Relaxed structures from a DFT study of the aqueous equilibrium [Zr(OH)4(H2O)2] + NO3⁻ + H⁺ ⇌ [Zr(NO3)(OH)3(H2O)2] + H2O; ligand, in any protonation state: nitrate

They can include metastable forms and fragments. Learned potentials proposed many of the starting structures.

A dissolved species (7 H, 1 N, 8 O and 1 Zr atoms, singlet), relaxed in B3LYP-D4 in a continuum of water:
17
pbc="F F F"
Zr -0.555 0.698 0.477
O 0.061 -1.49 0.846
N 1.067 -2.25 0.642
O 1.013 -3.415 1.033
O 2.073 -1.801 0.06
O 1.417 0.693 -0.717
O -2.295 0.295 1.325
O 0.49 1.273 2.061
O -0.962 2.406 -0.454
O -1.278 -0.388 -1.453
H -3.109 -0.174 1.097
H 1.365 1.677 2.145
H -1.22 0.096 -2.293
H -0.345 3.016 -0.882
H 1.861 -0.179 -0.58
H 1.353 0.825 -1.676
H -0.935 -1.28 -1.632

A dissolved species (5 H, 1 N, 7 O and 1 Zr atoms, singlet), relaxed in B3LYP-D4 in a continuum of water:
14
pbc="F F F"
Zr 0.415 0.284 0.551
O -0.996 1.166 -1.119
N -2.062 0.588 -0.725
O -3.128 0.737 -1.282
O -1.916 -0.153 0.296
O 0.875 -1.256 1.704
O 0.359 -1.315 -1.131
O 2.048 1.077 -0.224
O -0.066 1.664 1.872
H 1.201 -2.135 1.464
H 0.895 -2.117 -1.021
H 0.451 -1.045 -2.06
H 2.675 0.715 -0.866
H -0.751 1.79 2.541

A dissolved species (9 H, 1 N, 9 O and 1 Zr atoms, singlet), relaxed in B3LYP-D4 in a continuum of water:
20
pbc="F F F"
Zr 0.103 -0.199 -0.429
O -0.532 0.861 1.607
N -1.732 0.993 2.03
O -2.667 0.511 1.377
O -1.915 1.603 3.091
O 1.415 1.791 -0.083
O -1.078 1.169 -1.32
O 1.642 -0.515 -1.676
O -1.086 -1.475 -2.09
O -0.633 -1.849 0.458
O 1.818 -0.682 1.208
H 1.487 -0.865 2.103
H -0.9 -2.427 -2.036
H -2.013 1.023 -1.525
H 1.92 2.051 -0.871
H 2.179 -1.32 -1.714
H -0.483 -2.073 1.389
H 2.451 0.047 1.312
H 0.905 2.576 0.175
H -0.881 -1.22 -3.004

A dissolved species (7 H, 1 N, 8 O and 1 Zr atoms, singlet), relaxed in B3LYP-D4 in a continuum of water:
17
pbc="F F F"
Zr 0.723 -0.219 0.657
O 0.249 1.462 -0.835
N -0.173 1.57 -2.035
O -0.116 2.671 -2.581
O -0.632 0.571 -2.62
O 2.248 -0.803 -0.465
O 0.455 -1.733 1.92
O -0.661 -1.402 -0.77
O -1.346 0.58 1.355
O 1.61 1.097 1.837
H 0.143 -2.626 1.714
H -0.819 -0.851 -1.573
H 1.345 1.791 2.455
H -1.952 -0.054 1.773
H 2.342 -1.496 -1.132
H -1.882 1.096 0.73
H -1.534 -1.656 -0.429

A dissolved species (5 H, 1 N, 7 O and 1 Zr atoms, singlet), relaxed in B3LYP-D4 in a continuum of water:
14
pbc="F F F"
Zr 0.207 -0.676 0.182
O -2.798 1.939 -0.333
N -1.882 1.168 -0.143
O -1.161 1.191 0.896
O -1.571 0.261 -0.99
O 1.528 -0.25 1.577
O 1.031 -1.948 -1.084
O 1.087 1.114 -1.006
O -1.077 -1.881 1.081
H 1.469 0.26 2.397
H 1.827 -1.877 -1.63
H 2.023 1.332 -0.859
H 0.938 1.172 -1.964
H -1.622 -1.803 1.876

A dissolved species with 12 outer waters (31 H, 1 N, 20 O and 1 Zr atoms, singlet), relaxed in B3LYP-D4 in a continuum of water:
53
pbc="F F F"
Zr 0.927 0.816 0.599
O 0.835 2.708 -0.738
N 0.593 2.976 -1.956
O 1.041 4.009 -2.444
O -0.11 2.186 -2.63
O 2.449 0.203 -0.496
O 0.408 -0.82 1.678
O -0.433 -0.07 -1.088
O -1.098 1.755 1.176
O 1.885 1.85 1.971
H 0.65 -1.728 1.377
H -0.436 0.592 -1.815
H 1.658 2.05 2.909
H -1.651 1.067 1.628
H 2.522 -0.164 -1.413
H -1.655 2.068 0.406
H -1.39 -0.241 -0.871
O -2.231 -0.515 2.134
H -2.537 -0.717 3.03
H -1.283 -0.808 2.073
O -1.23 -4.013 -3.385
H -2.095 -4.099 -2.954
H -1.428 -3.604 -4.243
O 2.598 -0.964 -2.961
H 1.913 -1.63 -2.729
H 2.162 -0.363 -3.607
O -3.024 -0.432 -0.461
H -3.506 -1.188 -0.829
H -2.943 -0.591 0.509
O 0.569 -2.541 -1.885
H -0.088 -3.044 -2.422
H 0.132 -1.693 -1.645
O 3.714 -1.97 0.784
H 3.352 -1.154 0.375
H 2.932 -2.557 0.819
O 0.561 -0.507 4.4
H -0.281 -0.844 4.74
H 0.518 -0.653 3.421
O 1.389 0.852 -4.696
H 0.8 0.451 -5.354
H 0.798 1.362 -4.109
O 1.191 -3.262 0.654
H 0.932 -3.139 -0.296
H 0.815 -4.109 0.934
O 1.011 2.227 4.573
H 0.762 1.273 4.596
H 0.212 2.701 4.248
O -2.702 2.312 -0.904
H -2.116 2.35 -1.678
H -3.02 1.384 -0.889
O -1.043 3.608 3.292
H -1.936 3.603 3.668
H -1.095 3.016 2.509

A dissolved species with 12 outer waters (31 H, 1 N, 20 O and 1 Zr atoms, singlet), relaxed in B3LYP-D4 in a continuum of water:
53
pbc="F F F"
Zr -0.46 0.271 -0.765
O -0.824 2.022 -2.123
N -1.809 2.512 -2.788
O -1.788 3.71 -3.057
O -2.732 1.766 -3.141
O 1.107 -0.439 -1.773
O -0.638 -1.306 0.511
O -1.845 -0.738 -2.249
O -2.476 0.916 0.086
O 0.453 1.56 0.495
H -0.259 -2.167 0.275
H -2.401 -0.079 -2.71
H 0.45 1.277 1.431
H -2.976 0.208 0.553
H 1.078 -1.324 -2.207
H -2.579 1.77 0.598
H -2.438 -1.495 -1.94
O 2.985 2.556 1.099
H 2.132 2.285 0.693
H 3.221 1.754 1.62
O 3.27 -3.558 -1.09
H 3.385 -2.632 -0.76
H 3.092 -4.09 -0.299
O -3.247 -2.765 -1.357
H -2.49 -3.399 -1.285
H -3.414 -2.464 -0.439
O -3.254 -1.492 1.139
H -2.266 -1.552 1.093
H -3.505 -1.725 2.045
O -0.269 4.184 0.703
H 0.012 3.25 0.535
H 0.38 4.492 1.374
O 3.382 -0.907 -0.371
H 2.566 -0.638 -0.874
H 4.115 -0.447 -0.808
O 3.255 0.011 2.269
H 3.303 -0.367 1.361
H 2.314 -0.099 2.528
O -1.045 -4.396 -1.3
H -0.293 -3.936 -1.75
H -0.717 -4.609 -0.414
O 1.895 4.693 2.447
H 1.722 4.45 3.369
H 2.357 3.908 2.057
O 1.039 -3.092 -2.563
H 1.866 -3.347 -2.074
H 1.177 -3.373 -3.48
O -2.729 3.251 1.336
H -1.845 3.686 1.206
H -2.834 3.164 2.295
O 0.497 -0.177 2.786
H 0.046 -0.718 2.096
H 0.037 -0.363 3.618

A dissolved species with 12 outer waters (33 H, 1 N, 21 O and 1 Zr atoms, singlet), relaxed in B3LYP-D4 in a continuum of water:
56
pbc="F F F"
Zr -0.54 0.21 -0.375
O -1.862 1.134 1.432
N -3.097 0.859 1.621
O -3.595 -0.113 1.035
O -3.747 1.566 2.397
O 0.134 2.647 -0.609
O -2.04 1.087 -1.436
O 1.107 0.104 -1.553
O -1.23 -1.423 -1.907
O -0.589 -1.519 0.735
O 0.82 0.858 1.31
H 0.641 0.536 2.232
H -0.871 -2.324 -1.735
H -2.875 0.621 -1.648
H -0.364 3.062 -1.354
H 1.814 0.783 -1.549
H 0.202 -1.72 1.295
H 1.815 0.866 1.193
H -0.14 3.135 0.207
H -0.939 -1.173 -2.816
O 3.666 -1.827 0.575
H 4.495 -2.326 0.617
H 3.213 -2.106 -0.268
O 0.386 -0.104 3.794
H -0.476 -0.589 3.735
H 0.307 0.512 4.536
O 3.453 0.887 0.983
H 3.638 -0.054 0.756
H 3.451 1.381 0.137
O -0.873 3.733 1.692
H -0.23 3.81 2.414
H -1.303 2.862 1.828
O 2.245 -2.379 -1.645
H 1.822 -1.483 -1.665
H 1.514 -2.979 -1.393
O 0.085 -0.339 -4.062
H 0.614 -0.106 -3.26
H 0.642 -0.951 -4.566
O -0.147 -3.668 -0.802
H -0.381 -3.029 -0.078
H -0.63 -4.488 -0.624
O 2.771 2.36 -1.26
H 1.869 2.688 -1.03
H 3.091 2.912 -1.988
O -1.535 3.356 -2.678
H -1.838 2.468 -2.331
H -1.138 3.171 -3.542
O -1.847 -1.548 3.2
H -1.791 -2.459 3.525
H -1.539 -1.593 2.261
O -4.578 -0.15 -1.693
H -4.502 -0.227 -0.725
H -4.524 -1.063 -2.014
O 1.561 -2.259 2.333
H 1.494 -1.522 2.968
H 2.371 -2.089 1.801

A dissolved species with 12 outer waters (33 H, 1 N, 21 O and 1 Zr atoms, singlet), relaxed in B3LYP-D4 in a continuum of water:
56
pbc="F F F"
Zr 0.399 -0.498 -0.059
O -0.292 0.601 2.007
N -1.489 0.59 2.461
O -2.328 -0.159 1.941
O -1.762 1.326 3.414
O 1.417 1.712 0.034
O -1.055 0.743 -0.82
O 1.853 -0.779 -1.471
O -0.822 -1.87 -1.627
O -0.104 -2.155 0.974
O 2.195 -0.737 1.363
H 1.984 -1.219 2.205
H -0.769 -2.834 -1.408
H -1.949 0.403 -0.998
H 1.761 1.902 -0.881
H 2.691 -1.222 -1.266
H 0.176 -2.283 1.904
H 2.767 0.034 1.593
H 0.719 2.395 0.202
H -0.443 -1.762 -2.533
O 0.611 -1.18 -3.827
H 1.006 -1.741 -4.51
H 1.28 -1.092 -3.101
O 2.281 1.765 -2.523
H 2.301 0.804 -2.312
H 1.413 1.865 -2.967
O -0.872 3.181 0.272
H -1.126 2.331 -0.175
H -0.985 3.869 -0.4
O 1.446 1.917 3.802
H 0.802 1.586 3.141
H 2.296 1.893 3.318
O -3.081 0.926 -4.103
H -3.113 0.518 -4.981
H -2.129 1.154 -3.961
O 1.246 -2.115 3.465
H 1.108 -1.483 4.221
H 1.745 -2.862 3.825
O -3.444 -0.823 -1.981
H -3.33 -0.249 -2.777
H -2.599 -1.311 -1.89
O 3.451 1.626 1.849
H 2.844 1.901 1.122
H 4.347 1.867 1.57
O -0.653 -4.324 -0.477
H -0.387 -3.654 0.209
H 0.157 -4.815 -0.681
O 0.967 -0.255 5.406
H 0.048 -0.143 5.691
H 1.177 0.566 4.892
O -0.433 1.39 -3.429
H -0.091 0.53 -3.755
H -0.628 1.208 -2.475
O -4.555 0.514 0.196
H -4.173 0.037 -0.575
H -3.876 0.414 0.887

A dissolved species with 12 outer waters (35 H, 1 N, 22 O and 1 Zr atoms, singlet), relaxed in B3LYP-D4 in a continuum of water:
59
pbc="F F F"
Zr -0.805 0.029 -0.83
O -2.417 0.843 1.006
N -2.983 1.932 1.294
O -2.626 2.994 0.729
O -3.887 1.942 2.138
O -0.422 2.217 -0.534
O -2.359 0.648 -1.967
O 0.969 0.257 -1.873
O -0.828 -1.681 -2.436
O -1.448 -1.626 0.188
O 0.566 0.068 1.038
H 1.256 0.784 1.144
H -1.518 -2.372 -2.252
H -2.839 1.477 -1.822
H -0.089 2.77 -1.299
H 1.488 -0.532 -2.093
H -1.806 -1.608 1.107
H 1.019 -0.804 1.093
H -1.195 2.684 -0.129
H -1.045 -1.296 -3.327
O 1.036 -2.69 0.787
H 0.082 -2.496 0.628
H 1.384 -2.879 -0.115
O 2.73 2.228 -1.313
H 3.603 2.005 -1.668
H 2.137 1.457 -1.535
O 1.29 -0.947 5.038
H 1.697 -1.558 4.373
H 0.94 -1.527 5.732
O 2.283 2.067 1.345
H 3.092 1.855 1.836
H 2.564 2.21 0.404
O 0.529 1.47 -4.276
H 1.31 1.374 -4.841
H 0.745 0.984 -3.436
O -0.66 0.274 3.538
H 0.013 -0.14 4.131
H -0.272 0.187 2.639
O 0.655 3.654 -2.516
H 1.543 3.413 -2.176
H 0.543 3.044 -3.279
O 0.183 2.988 3.097
H 0.889 2.772 2.457
H -0.172 2.112 3.355
O -1.709 -0.179 -4.518
H -2.134 0.221 -3.723
H -0.921 0.395 -4.647
O 1.515 -3.191 -1.914
H 0.734 -2.676 -2.213
H 2.269 -2.794 -2.375
O -2.344 -1.789 2.833
H -1.824 -1.032 3.196
H -3.27 -1.511 2.9
O -2.629 -3.403 -1.395
H -2.274 -2.848 -0.647
H -2.257 -4.288 -1.258
O 2.42 -2.584 3.155
H 3.313 -2.282 2.926
H 1.935 -2.623 2.296

A dissolved species with 12 outer waters (35 H, 1 N, 22 O and 1 Zr atoms, singlet), relaxed in B3LYP-D4 in a continuum of water:
59
pbc="F F F"
Zr -0.375 0.73 0.762
O -1.177 1.609 3.022
N -2.022 2.499 3.306
O -1.998 3.595 2.707
O -2.875 2.271 4.182
O 0.096 3.047 0.991
O -2.163 1.587 0.263
O 0.906 1.182 -0.828
O -1.309 -0.608 -0.89
O -1.083 -0.857 1.933
O 1.392 0.971 2.2
H 2.233 0.932 1.674
H -1.352 -1.564 -0.662
H -2.409 2.449 0.627
H 0.054 3.489 0.115
H 1.854 1.133 -0.594
H -1.873 -0.673 2.485
H 1.411 0.208 2.833
H -0.571 3.484 1.564
H -0.91 -0.51 -1.789
O 1.1 -1.141 0.514
H 0.868 -1.917 1.043
H 1.402 -1.49 -0.361
O -1.462 2.42 -3.709
H -2.239 2.141 -3.166
H -0.91 2.944 -3.086
O 4.394 -1.474 -0.455
H 4.665 -2.075 0.256
H 3.61 -1.906 -0.873
O -1.486 -3.009 0.442
H -2.371 -3.379 0.568
H -1.379 -2.284 1.128
O -3.518 1.554 -2.058
H -3.716 0.631 -2.277
H -3.025 1.509 -1.193
O 2.103 -2.435 -1.623
H 1.575 -3.244 -1.412
H 1.949 -2.227 -2.577
O 3.457 0.926 0.436
H 4.191 1.556 0.452
H 3.844 0.056 0.154
O -3.401 -0.526 3.574
H -3.331 -1.122 4.335
H -3.275 0.369 3.948
O 0.036 0.16 -3.121
H -0.497 0.908 -3.483
H 0.517 0.562 -2.345
O 1.675 -1.661 -4.227
H 1.161 -2.296 -4.748
H 1.027 -0.962 -3.952
O 0.859 -1.175 3.792
H 0.097 -1.202 3.152
H 1.373 -1.976 3.61
O 0.465 -4.48 -0.82
H 0.874 -5.094 -0.192
H -0.22 -3.994 -0.3
O 0.212 3.576 -1.75
H 0.584 2.678 -1.516
H 0.963 4.102 -2.062
